Relaxed structures from a DFT study of these cases:
- a Ga dangling bond (backed by three N) with added F near the interface of Al2O3 on Al0.25Ga0.75N(0001)
- a Ga dangling bond (backed by three N) near the interface of Al2O3 on Al0.25Ga0.75N(0001)

They can include metastable forms and reference structures, such as a clean host or a free molecule. Learned potentials proposed many of the starting structures, and made any amorphous part.

A periodic cell (Al71FGa56H3N75O79, charge +2), relaxed in r2SCAN:
285
Lattice="11.4785 0 0 -0.4415 11.47 0 -0.3357 -0.4538 23.5157" pbc="T T T"
N 3.504 0.892 0.024
N 2.542 3.998 0.126
N 10.944 4.788 0.098
N 7.843 5.491 0.098
N 0.8 10.093 0.058
N 0.365 1.68 0.196
N 8.724 2.394 0.173
N 4.71 6.285 0.22
N 6.923 8.58 0.193
N 3.948 9.328 0.249
N 6.539 0.147 0.334
N 1.734 7.079 0.27
N 10.039 7.842 0.32
N 9.114 10.919 0.334
N 5.613 3.164 0.425
Ga 2.187 2.175 0.73
Ga 10.49 3.002 0.744
Ga 7.413 3.728 0.745
Al 5.168 1.385 0.799
Ga 4.294 4.493 0.813
Ga 1.212 5.255 0.79
Ga 9.584 6.006 0.803
Ga 6.54 6.761 0.791
Al 3.48 7.58 0.844
Ga 0.354 8.354 0.841
Ga 2.561 10.617 0.752
Ga 10.958 11.336 0.803
Al 8.285 0.707 0.893
Ga 8.67 9.089 0.899
Al 5.665 9.82 0.863
N 5.169 1.371 2.729
N 2.156 2.17 2.704
N 10.518 2.97 2.703
N 7.409 3.731 2.749
N 1.236 5.305 2.748
N 3.397 7.563 2.733
N 2.55 10.669 2.718
N 10.949 11.372 2.748
N 8.241 0.681 2.772
N 4.308 4.496 2.777
N 9.614 6.019 2.761
N 6.521 6.801 2.751
N 0.393 8.308 2.784
N 8.725 9.092 2.818
N 5.66 9.889 2.752
Ga 5.634 3.183 3.333
Ga 3.865 9.368 3.349
Al 6.514 0.167 3.364
Al 3.428 0.923 3.356
Ga 0.368 1.694 3.352
Ga 8.757 2.459 3.368
Ga 2.526 3.974 3.352
Ga 10.951 4.75 3.374
Ga 7.844 5.523 3.37
Ga 4.748 6.302 3.366
Al 1.68 7.048 3.37
Ga 10.075 7.813 3.378
Ga 6.955 8.586 3.409
Ga 0.808 10.114 3.392
Ga 9.171 10.889 3.395
N 6.525 0.181 5.26
N 3.402 0.9 5.266
N 0.316 1.727 5.307
N 8.786 2.482 5.325
N 5.643 3.219 5.288
N 2.543 3.983 5.302
N 10.931 4.716 5.332
N 7.816 5.555 5.319
N 4.795 6.321 5.32
N 1.665 7.043 5.268
N 10.037 7.846 5.33
N 3.84 9.394 5.301
N 0.828 10.132 5.338
N 9.174 10.846 5.349
N 6.99 8.571 5.359
Ga 8.289 0.682 5.936
Ga 5.172 1.43 5.909
Al 10.518 2.969 5.941
Ga 7.413 3.744 5.911
Ga 4.317 4.513 5.895
Ga 9.617 6.037 5.921
Al 6.531 6.82 5.911
Ga 3.423 7.591 5.918
Ga 0.35 8.336 5.935
Al 8.737 9.092 5.928
Ga 5.63 9.868 5.922
Al 2.549 10.635 5.933
Ga -0.084 -0.076 5.957
Ga 2.097 2.195 5.951
Ga 1.224 5.268 5.951
N 10.515 2.922 7.843
N 4.274 4.506 7.831
N 6.537 6.821 7.796
N 8.756 9.104 7.823
N 2.571 10.616 7.83
N -0.051 -0.042 7.913
N 8.292 0.72 7.903
N 5.162 1.454 7.857
N 2.063 2.236 7.921
N 7.436 3.722 7.854
N 1.258 5.24 7.919
N 9.623 6.024 7.86
N 3.435 7.635 7.866
N 0.352 8.327 7.881
N 5.588 9.884 7.87
Al 8.763 2.492 8.426
Ga 5.634 3.246 8.441
Ga 4.76 6.311 8.414
Ga 6.969 8.627 8.448
Ga 6.494 0.199 8.497
Ga 3.395 0.931 8.52
Al 0.336 1.698 8.543
Al 2.574 3.978 8.48
Ga 10.92 4.734 8.504
Ga 7.844 5.537 8.468
Ga 1.683 7.065 8.511
Ga 10.067 7.806 8.509
Al 3.856 9.386 8.482
Ga 0.813 10.105 8.544
Ga 9.216 10.88 8.486
N 8.792 2.529 10.299
N 4.771 6.296 10.325
N 5.61 3.282 10.368
N 2.656 3.99 10.383
N 7.816 5.554 10.408
N 10.066 7.782 10.449
N 6.942 8.711 10.377
N 3.861 9.429 10.374
N 9.218 10.894 10.447
N 6.476 0.224 10.49
N 3.373 0.902 10.484
N 0.305 1.691 10.483
N 10.89 4.719 10.466
N 1.698 7.049 10.476
N 0.848 10.062 10.503
Ga 8.302 0.736 10.824
Ga 7.404 3.743 10.936
Ga 1.248 5.219 10.895
Ga 5.117 1.539 11.048
Al 10.478 2.954 11.048
Al 4.385 4.577 10.976
Ga 6.502 6.871 10.966
Ga 3.497 7.61 10.988
Ga 8.745 9.114 11.019
Al 5.599 9.911 11.01
Ga 2.084 2.243 11.075
Al 2.553 10.61 11.121
Ga -0.055 -0.163 11.209
Ga 9.552 6.026 11.164
Ga 0.345 8.275 11.158
F 8.631 1.081 12.595
O 4.763 4.782 12.717
O 1.2 5.014 12.719
O 6.6 7.347 12.724
O 5.34 9.902 12.742
O 7.328 3.376 12.752
O 3.869 7.462 12.784
O 9.057 8.969 12.833
O 4.727 2.034 12.856
O 10.451 3.004 12.854
O 2.588 10.783 12.909
O 1.862 2.435 12.983
O 9.023 6.128 12.972
O 0.235 7.886 13.044
O -0.246 10.724 12.995
Al 5.692 3.407 13.606
Al 8.157 7.642 13.573
Al 8.784 2.7 13.682
Al 0.514 3.595 13.676
Al 5.314 8.275 13.708
Al 3.978 6.002 13.81
Al 0.844 6.39 13.784
Al 4.161 10.726 13.837
Al 3.303 2.19 13.987
Al 10.563 9.188 13.968
Al 1.126 11.167 14.196
O -0.346 5.329 14.58
Al 9.344 5.663 14.733
O 2.398 6.191 14.671
O 5.54 0.385 14.831
O 4.09 3.623 14.787
O 6.956 8.549 14.762
O 8.69 1.327 14.884
O 5.1 6.753 14.917
O 4.226 9.292 14.866
O 3.081 0.699 14.985
O 9.006 3.915 14.953
O 9.631 7.585 14.969
O 0.407 0.797 15.082
O 6.606 2.905 15.094
O 0.743 9.658 15.133
O 9.451 10.172 15.149
Al 10.148 0.413 15.371
O 0.866 3.345 15.412
O 7.551 5.854 15.44
Al 7.015 1.098 15.491
Al 7.971 9.526 15.875
Al 6.513 7.2 16
Al 7.528 4.13 16.089
Al 4.501 0.74 16.338
Al -0.114 4.729 16.327
Al 2.339 6.36 16.435
Al 4.348 3.897 16.522
O 7.219 10.966 16.471
Al 0.548 1.919 16.557
Al 4.025 9.026 16.556
O 9.743 5.66 16.792
O 2.504 8.107 16.765
Al 0.987 9.131 16.785
O 10.371 1.182 16.922
O 0.725 6.133 16.897
Al 9.664 7.451 16.878
O 3.794 2.289 17.032
O 7.991 8.119 16.975
O 6.114 1.334 17.078
O 5.936 4.51 17.113
O 5.311 7.946 17.216
O 3.262 5.116 17.292
O 10.806 8.774 17.307
O 3.929 10.66 17.304
O -0.218 3.395 17.554
O 8.471 3.69 17.627
Al 7.137 0.286 17.964
O 1.54 1.319 18.002
Al 9.593 2.374 17.962
O 1.566 9.822 18.386
Al 9.078 5.237 18.526
O 8.443 1.132 18.697
Al 3.137 2.191 18.65
Al 5.901 4.616 18.89
O 9.723 7.083 18.85
Al 5.065 7.596 18.935
Al 10.266 9.206 18.974
Al 1.507 -0.091 19.141
O 5.88 10.709 19.126
O 2.102 3.577 19.205
Al 2.928 5.217 19.218
O 8.667 10.023 19.205
Al 4.066 10.575 19.214
O -0.639 10.917 19.235
Al 0.264 3.357 19.342
O 4.66 5.925 19.288
O 3.738 8.73 19.282
O 4.815 3.233 19.35
O 1.684 6.55 19.363
O 3.411 0.573 19.488
O 10.543 2.063 19.508
O 10.622 4.818 19.518
O 7.504 5.107 19.549
Al 1.938 8.357 19.524
Al 9.827 0.393 19.567
Al -0.188 6.563 19.685
Al 7.096 9.601 19.73
O 6.491 8.003 19.812
O 0.108 8.419 19.951
O 1.603 -0.322 21.041
Al 5.196 2.886 21.055
O 0.56 3.517 21.227
O 3.054 5.029 21.153
O 3.982 10.531 21.195
O 9.245 0.523 21.299
O 6.62 1.974 21.349
O 2.037 8.588 21.346
O 3.521 2.252 21.478
O 8.894 3.743 21.471
O 5.764 4.613 21.466
Al 7.563 5.022 21.478
O 10.807 6.277 21.455
O 7.225 9.658 21.506
Al 3.221 0.394 21.552
O 7.999 6.806 21.611
O 4.816 7.536 21.61
O 10.008 9.188 21.621
Al 0.467 9.522 21.62
Al 10.577 4.45 21.68
Al 8.297 2.023 21.789
Al 2.256 3.56 21.753
Al 6.614 7.976 21.75
Al 4.461 5.794 21.861
Al 3.664 8.915 21.891
Al 9.617 7.446 22.003
Al 8.734 10.385 22.028
H 0.03 1.206 22.689
H 6.212 -0.309 22.823
H 1.363 6.654 22.764

A periodic cell (Al71FGa56H3N75O79, charge +1, net moment 1 μB), relaxed in r2SCAN:
285
Lattice="11.4785 0 0 -0.4415 11.47 0 -0.3357 -0.4538 23.5157" pbc="T T T"
N 3.505 0.892 0.022
N 2.537 3.999 0.121
N 10.942 4.786 0.098
N 7.842 5.49 0.071
N 0.798 10.093 0.056
N 0.367 1.68 0.197
N 8.727 2.391 0.172
N 4.706 6.289 0.207
N 6.922 8.58 0.186
N 3.948 9.33 0.248
N 6.54 0.145 0.333
N 1.733 7.079 0.269
N 10.038 7.844 0.315
N 9.113 10.92 0.333
N 5.612 3.162 0.464
Ga 2.187 2.177 0.738
Al 5.162 1.359 0.818
Ga 10.491 2.999 0.752
Ga 7.446 3.741 0.772
Ga 4.27 4.519 0.828
Ga 1.207 5.256 0.796
Ga 9.579 6.007 0.804
Ga 6.541 6.76 0.792
Al 3.479 7.582 0.845
Ga 0.351 8.353 0.844
Ga 2.557 10.616 0.756
Ga 10.956 11.337 0.809
Al 8.286 0.709 0.901
Ga 8.668 9.088 0.902
Al 5.668 9.815 0.867
N 5.169 1.367 2.728
N 2.158 2.169 2.706
N 10.52 2.968 2.705
N 7.417 3.729 2.742
N 1.238 5.304 2.748
N 6.522 6.796 2.742
N 3.397 7.561 2.731
N 2.55 10.669 2.718
N 8.24 0.68 2.775
N 4.308 4.497 2.766
N 9.614 6.016 2.757
N 0.393 8.307 2.784
N 8.725 9.089 2.817
N 5.661 9.887 2.753
N 10.949 11.371 2.75
Ga 5.64 3.189 3.341
Al 6.514 0.166 3.373
Al 3.43 0.923 3.364
Ga 0.368 1.695 3.358
Ga 8.752 2.463 3.381
Ga 2.533 3.975 3.363
Ga 10.95 4.75 3.38
Ga 7.841 5.519 3.38
Ga 4.752 6.299 3.374
Al 1.681 7.046 3.373
Ga 10.073 7.808 3.383
Ga 6.954 8.578 3.413
Ga 3.867 9.366 3.354
Ga 0.808 10.112 3.397
Ga 9.168 10.887 3.401
N 6.529 0.178 5.265
N 3.404 0.897 5.27
N 0.319 1.724 5.311
N 8.791 2.476 5.332
N 5.645 3.215 5.288
N 2.543 3.98 5.305
N 10.932 4.712 5.335
N 7.817 5.556 5.321
N 4.798 6.322 5.32
N 1.667 7.04 5.269
N 10.039 7.843 5.331
N 3.842 9.392 5.302
N 0.831 10.129 5.341
N 6.992 8.566 5.36
N 9.177 10.841 5.353
Ga 8.293 0.68 5.942
Ga 5.177 1.431 5.913
Al 10.518 2.966 5.946
Ga 7.416 3.743 5.914
Ga 4.32 4.512 5.897
Ga 9.614 6.032 5.926
Al 6.534 6.814 5.919
Ga 3.427 7.587 5.922
Ga 0.351 8.331 5.939
Al 8.739 9.086 5.933
Ga 5.634 9.866 5.927
Al 2.553 10.632 5.936
Ga -0.081 -0.079 5.961
Ga 2.1 2.195 5.956
Ga 1.225 5.264 5.954
N 10.518 2.919 7.848
N 4.276 4.504 7.833
N 6.539 6.82 7.8
N 8.759 9.102 7.826
N 2.574 10.613 7.833
N -0.048 -0.044 7.917
N 8.295 0.717 7.91
N 5.165 1.452 7.862
N 2.065 2.235 7.927
N 7.439 3.718 7.857
N 1.262 5.238 7.923
N 9.626 6.021 7.864
N 3.437 7.634 7.869
N 0.355 8.325 7.885
N 5.589 9.882 7.874
Al 8.764 2.491 8.428
Ga 5.636 3.247 8.44
Ga 4.763 6.311 8.413
Ga 6.97 8.624 8.45
Ga 6.495 0.196 8.497
Ga 3.398 0.929 8.52
Al 0.338 1.697 8.543
Al 2.579 3.979 8.48
Ga 10.922 4.734 8.505
Ga 7.845 5.536 8.467
Ga 1.685 7.064 8.511
Ga 10.068 7.802 8.51
Al 3.859 9.384 8.483
Ga 0.816 10.102 8.544
Ga 9.217 10.877 8.487
N 8.796 2.527 10.303
N 4.773 6.295 10.326
N 5.613 3.281 10.371
N 2.66 3.99 10.386
N 7.819 5.552 10.41
N 6.946 8.708 10.38
N 3.865 9.427 10.377
N 6.48 0.221 10.496
N 3.378 0.9 10.487
N 0.309 1.689 10.487
N 10.894 4.717 10.47
N 1.7 7.047 10.481
N 10.069 7.781 10.452
N 0.852 10.062 10.506
N 9.221 10.891 10.45
Ga 8.308 0.733 10.82
Ga 7.408 3.742 10.931
Ga 1.25 5.218 10.892
Ga 5.123 1.538 11.044
Al 10.482 2.954 11.044
Al 4.39 4.577 10.971
Ga 6.507 6.87 10.961
Ga 3.5 7.606 10.984
Ga 8.748 9.111 11.014
Al 5.606 9.907 11.004
Ga 2.088 2.242 11.067
Al 2.557 10.609 11.119
Ga -0.052 -0.165 11.203
Ga 9.553 6.024 11.155
Ga 0.347 8.273 11.152
F 8.639 1.08 12.598
O 4.763 4.781 12.716
O 1.202 5.014 12.722
O 6.598 7.335 12.727
O 5.346 9.893 12.74
O 7.331 3.375 12.753
O 3.866 7.459 12.787
O 9.053 8.971 12.835
O 4.73 2.033 12.858
O 10.454 3.004 12.855
O 2.593 10.785 12.912
O 1.863 2.434 12.982
O 9.026 6.13 12.972
O 0.236 7.891 13.048
O -0.245 10.724 12.997
Al 5.694 3.41 13.599
Al 8.154 7.639 13.563
Al 8.788 2.701 13.675
Al 0.519 3.591 13.67
Al 5.314 8.265 13.701
Al 3.975 5.997 13.809
Al 0.843 6.391 13.78
Al 4.169 10.716 13.827
Al 3.306 2.192 13.982
Al 10.56 9.189 13.959
Al 1.126 11.171 14.193
O -0.346 5.337 14.585
Al 9.343 5.666 14.724
O 2.395 6.192 14.672
O 5.534 0.383 14.826
O 4.085 3.631 14.785
O 6.954 8.545 14.761
O 8.684 1.332 14.885
O 5.094 6.746 14.921
O 4.227 9.288 14.864
O 3.071 0.711 14.991
O 9.006 3.916 14.951
O 9.632 7.587 14.972
O 0.401 0.802 15.075
O 6.597 2.909 15.096
O 0.749 9.668 15.139
O 9.45 10.173 15.149
Al 10.144 0.414 15.365
O 0.862 3.348 15.41
O 7.553 5.855 15.439
Al 7.008 1.101 15.485
Al 7.97 9.524 15.869
Al 6.51 7.199 15.997
Al 7.529 4.132 16.084
Al 4.493 0.74 16.329
Al -0.118 4.731 16.326
Al 2.336 6.36 16.434
Al 0.543 1.92 16.549
Al 4.351 3.9 16.518
O 7.214 10.964 16.464
Al 4.022 9.025 16.553
O 9.741 5.663 16.799
O 2.5 8.107 16.766
Al 0.986 9.136 16.787
O 10.367 1.181 16.918
O 0.726 6.126 16.906
Al 9.663 7.455 16.874
O 3.793 2.292 17.024
O 7.989 8.121 16.975
O 6.108 1.331 17.073
O 5.937 4.52 17.108
O 5.31 7.95 17.214
O 3.263 5.117 17.29
O 10.806 8.776 17.309
O 3.923 10.661 17.299
O -0.223 3.392 17.549
O 8.468 3.69 17.625
Al 7.135 0.284 17.956
O 1.536 1.314 17.993
Al 9.591 2.374 17.957
O 1.565 9.826 18.388
Al 9.072 5.24 18.527
Al 3.125 2.191 18.635
O 8.44 1.132 18.689
Al 5.903 4.631 18.885
O 9.723 7.096 18.854
Al 5.063 7.603 18.934
Al 10.258 9.198 18.979
Al 1.501 -0.089 19.141
O 5.875 10.713 19.121
O 2.096 3.577 19.194
Al 2.927 5.216 19.213
O 8.662 10.026 19.195
Al 4.061 10.579 19.21
O -0.644 10.915 19.237
O 4.81 3.244 19.324
Al 0.258 3.361 19.339
O 4.657 5.933 19.282
O 3.735 8.736 19.276
O 1.685 6.553 19.363
O 3.41 0.582 19.484
O 10.542 2.061 19.503
O 10.62 4.823 19.508
O 7.502 5.113 19.55
Al 1.937 8.359 19.525
Al 9.821 0.393 19.564
Al -0.189 6.564 19.684
Al 7.093 9.607 19.729
O 6.49 8.01 19.807
O 0.11 8.421 19.952
O 1.604 -0.316 21.039
Al 5.196 2.891 21.015
O 3.052 5.029 21.143
O 0.559 3.522 21.22
O 3.979 10.534 21.189
O 9.235 0.525 21.293
O 2.039 8.594 21.344
O 6.604 1.983 21.367
O 3.534 2.26 21.482
O 8.892 3.74 21.464
O 5.754 4.609 21.455
Al 7.559 5.024 21.505
O 10.804 6.275 21.451
O 7.222 9.665 21.502
Al 3.223 0.4 21.556
O 7.999 6.816 21.6
O 4.814 7.54 21.601
O 10.004 9.193 21.613
Al 0.467 9.525 21.623
Al 10.573 4.448 21.688
Al 8.285 2.025 21.796
Al 2.256 3.562 21.755
Al 6.615 7.98 21.752
Al 4.458 5.797 21.855
Al 3.665 8.919 21.893
Al 9.615 7.448 22.002
Al 8.731 10.389 22.031
H 0.031 1.205 22.691
H 6.214 -0.311 22.823
H 1.359 6.652 22.763

A periodic cell (Al71FGa56H4N75O79, charge +1), relaxed in r2SCAN:
286
Lattice="11.4785 0 0 -0.4415 11.47 0 -0.3357 -0.4538 23.5157" pbc="T T T"
N 3.503 0.884 0.002
N 5.587 3.171 0.034
N 8.729 2.394 0.145
N 2.539 3.981 0.115
N 10.953 4.786 0.102
N 7.847 5.486 0.058
N 0.814 10.077 0.064
N 0.361 1.668 0.209
N 4.725 6.278 0.192
N 1.758 7.052 0.241
N 6.937 8.584 0.176
N 3.97 9.314 0.233
N 6.55 0.16 0.307
N 10.036 7.831 0.304
N 9.129 10.918 0.337
Al 5.186 1.454 0.71
Ga 2.189 2.165 0.715
Ga 10.477 3.001 0.738
Ga 7.353 3.714 0.673
Ga 2.6 10.614 0.713
Ga 4.33 4.454 0.752
Ga 1.228 5.232 0.782
Ga 9.572 5.989 0.789
Ga 6.548 6.756 0.766
Al 3.502 7.561 0.82
Ga 0.362 8.304 0.78
Al 5.685 9.83 0.837
Ga 10.969 11.325 0.808
Al 8.293 0.719 0.873
Ga 8.678 9.085 0.888
N 5.177 1.388 2.66
N 2.149 2.147 2.705
N 10.514 2.962 2.7
N 7.397 3.724 2.682
N 4.315 4.48 2.718
N 1.245 5.274 2.74
N 6.529 6.797 2.728
N 3.408 7.548 2.714
N 0.399 8.231 2.721
N 5.692 9.888 2.726
N 2.604 10.653 2.676
N 8.253 0.684 2.759
N 9.609 6.008 2.75
N 8.743 9.091 2.813
N 10.988 11.334 2.792
Ga 0.875 10.019 3.204
Al 6.506 0.181 3.318
Al 3.453 0.919 3.316
Ga 8.732 2.482 3.346
Ga 5.639 3.188 3.305
Ga 2.553 3.956 3.331
Ga 7.831 5.498 3.344
Ga 4.762 6.27 3.337
Al 1.701 7.005 3.339
Ga 3.917 9.342 3.318
Ga 0.359 1.698 3.359
Ga 10.95 4.748 3.359
Ga 10.075 7.795 3.353
Ga 6.97 8.572 3.393
Ga 9.17 10.889 3.381
N 1.232 9.664 5.139
N 6.488 0.184 5.225
N 3.406 0.874 5.24
N 1.701 6.995 5.247
N 0.24 1.869 5.326
N 8.762 2.504 5.319
N 5.636 3.215 5.27
N 2.543 3.953 5.29
N 10.914 4.782 5.327
N 7.804 5.552 5.304
N 4.807 6.298 5.298
N 10.033 7.863 5.318
N 3.966 9.339 5.274
N 9.096 10.875 5.349
N 7.029 8.554 5.35
F 0.659 11.055 5.552
Ga 8.182 0.731 5.928
Ga 5.158 1.445 5.895
Ga 7.388 3.756 5.92
Ga 4.314 4.502 5.885
Ga 1.232 5.226 5.947
Ga 9.574 6.057 5.919
Al 6.531 6.809 5.905
Ga 3.462 7.563 5.906
Al 8.741 9.101 5.948
Ga 5.701 9.856 5.917
Al 2.742 10.584 5.917
Ga 2.083 2.18 5.952
Al 10.45 3.091 5.958
Ga 0.328 8.157 5.975
Ga 10.953 0.325 6.164
N 5.14 1.454 7.846
N 4.257 4.502 7.827
N 6.523 6.819 7.794
N 8.744 9.119 7.841
N 2.558 10.602 7.795
N 8.26 0.728 7.889
N 2.036 2.231 7.926
N 10.473 2.939 7.867
N 7.421 3.716 7.873
N 1.241 5.237 7.923
N 9.601 6.038 7.863
N 3.426 7.628 7.857
N 0.331 8.324 7.886
N 5.582 9.886 7.862
N 11.344 0.007 7.991
Ga 5.612 3.245 8.446
Ga 4.751 6.302 8.417
Ga 6.475 0.204 8.515
Ga 3.379 0.928 8.51
Al 8.726 2.472 8.482
Al 2.564 3.978 8.483
Ga 10.893 4.754 8.523
Ga 7.825 5.538 8.479
Ga 1.682 7.061 8.518
Ga 10.035 7.809 8.533
Ga 6.949 8.621 8.456
Al 3.853 9.376 8.476
Ga 0.786 10.118 8.514
Al 0.313 1.744 8.601
Ga 9.127 10.89 8.578
N 4.756 6.288 10.334
N 8.764 2.478 10.362
N 5.592 3.28 10.378
N 2.643 3.991 10.39
N 7.802 5.55 10.423
N 6.923 8.707 10.385
N 3.841 9.424 10.365
N 6.44 0.216 10.468
N 3.351 0.899 10.476
N 0.29 1.708 10.523
N 10.864 4.716 10.486
N 1.683 7.045 10.481
N 10.047 7.777 10.467
N 0.829 10.067 10.477
N 9.18 10.898 10.5
Ga 7.391 3.731 10.93
Ga 1.228 5.213 10.899
Ga 5.106 1.525 11.037
Al 4.373 4.572 10.993
Ga 6.489 6.872 10.973
Ga 3.486 7.607 10.984
Ga 8.724 9.113 11.037
Al 5.579 9.917 11.001
Ga 8.245 0.707 11.1
Ga 2.079 2.244 11.087
Al 10.441 2.952 11.07
Al 2.536 10.609 11.109
Ga -0.076 -0.169 11.202
Ga 9.528 6.024 11.192
Ga 0.328 8.274 11.151
H 8.242 0.713 12.631
O 4.738 4.772 12.749
O 1.167 5.001 12.722
O 6.593 7.349 12.735
O 5.323 9.916 12.736
O 7.331 3.381 12.757
O 3.868 7.485 12.781
O 9.059 8.955 12.845
O 4.726 2.029 12.852
O 10.397 2.991 12.885
O 2.577 10.782 12.9
O 1.868 2.437 12.997
O 9 6.107 13.017
O 0.232 7.879 13.044
O -0.25 10.722 12.989
Al 5.688 3.393 13.634
Al 8.148 7.639 13.578
Al 0.506 3.583 13.684
Al 5.316 8.302 13.708
Al 8.749 2.856 13.766
Al 3.988 6.038 13.807
Al 0.84 6.382 13.79
Al 4.151 10.75 13.844
Al 3.314 2.174 13.997
Al 10.57 9.184 13.967
Al 1.139 11.151 14.187
O 8.698 1.281 14.631
O -0.355 5.344 14.597
O 2.407 6.174 14.659
O 5.556 0.404 14.821
O 4.149 3.547 14.842
Al 9.342 5.702 14.806
O 6.963 8.565 14.766
O 5.101 6.779 14.922
O 4.234 9.312 14.87
O 3.113 0.676 14.984
O 9.614 7.599 14.992
O 0.447 0.8 15.063
O 6.698 2.914 15.084
O 9.035 3.953 15.067
O 0.748 9.643 15.119
O 9.478 10.193 15.129
Al 10.173 0.445 15.268
Al 7.054 1.087 15.445
O 0.873 3.355 15.41
O 7.528 5.856 15.519
Al 8.003 9.549 15.858
Al 6.511 7.234 16.018
Al 7.504 4.141 16.186
Al -0.108 4.742 16.339
Al 4.525 0.756 16.36
Al 2.359 6.356 16.429
O 7.272 11.018 16.424
Al 0.56 1.929 16.559
Al 4.352 3.87 16.586
Al 4.033 9.033 16.562
O 2.519 8.104 16.741
O 10.318 1.28 16.791
O 9.752 5.692 16.82
Al 0.995 9.116 16.774
O 0.74 6.15 16.881
Al 9.654 7.475 16.915
O 6.156 1.351 17.045
O 7.992 8.168 16.987
O 3.815 2.27 17.12
O 5.934 4.43 17.223
O 5.313 7.949 17.226
O 3.27 5.118 17.294
O 10.812 8.781 17.302
O 3.961 10.665 17.302
O -0.202 3.412 17.555
O 8.491 3.703 17.671
Al 7.164 0.302 17.945
O 1.522 1.327 17.997
Al 9.614 2.386 17.958
O 1.576 9.81 18.362
Al 9.083 5.247 18.559
O 8.49 1.114 18.665
Al 3.266 2.231 18.801
O 9.731 7.115 18.868
Al 5.073 7.58 18.946
Al 5.893 4.543 19.045
Al 10.283 9.212 18.974
Al 1.527 -0.084 19.101
O 5.906 10.711 19.096
O 2.11 3.591 19.212
Al 2.928 5.22 19.241
O 8.688 10.023 19.21
Al 4.092 10.572 19.215
O -0.625 10.924 19.183
Al 0.285 3.358 19.336
O 4.653 5.916 19.31
O 3.75 8.73 19.272
O 1.691 6.562 19.357
O 3.403 0.526 19.473
O 10.564 2.06 19.486
O 4.794 3.184 19.516
O 10.645 4.837 19.506
Al 1.951 8.366 19.519
Al 9.853 0.39 19.565
O 7.529 5.123 19.569
Al -0.173 6.572 19.689
Al 7.113 9.606 19.721
O 6.505 8.012 19.801
O 0.125 8.431 19.951
O 1.587 -0.346 21.021
O 6.712 1.972 21.215
O 0.549 3.514 21.219
O 3.041 5.035 21.174
O 3.993 10.529 21.189
O 9.302 0.521 21.296
O 2.053 8.584 21.343
O 3.413 2.201 21.423
Al 5.228 2.84 21.396
O 5.796 4.66 21.412
Al 3.19 0.375 21.533
O 8.93 3.757 21.464
Al 7.589 5.035 21.497
O 10.827 6.286 21.456
O 7.24 9.67 21.497
O 8.018 6.829 21.592
O 4.833 7.545 21.588
O 10.025 9.192 21.621
Al 0.477 9.512 21.615
Al 2.243 3.545 21.743
Al 10.591 4.458 21.689
Al 6.631 7.983 21.741
Al 8.333 2.028 21.758
Al 4.475 5.799 21.835
Al 3.683 8.911 21.879
Al 9.624 7.451 21.991
Al 8.752 10.39 22.026
H 0.016 1.182 22.702
H 1.406 6.602 22.735
H 6.245 -0.304 22.796
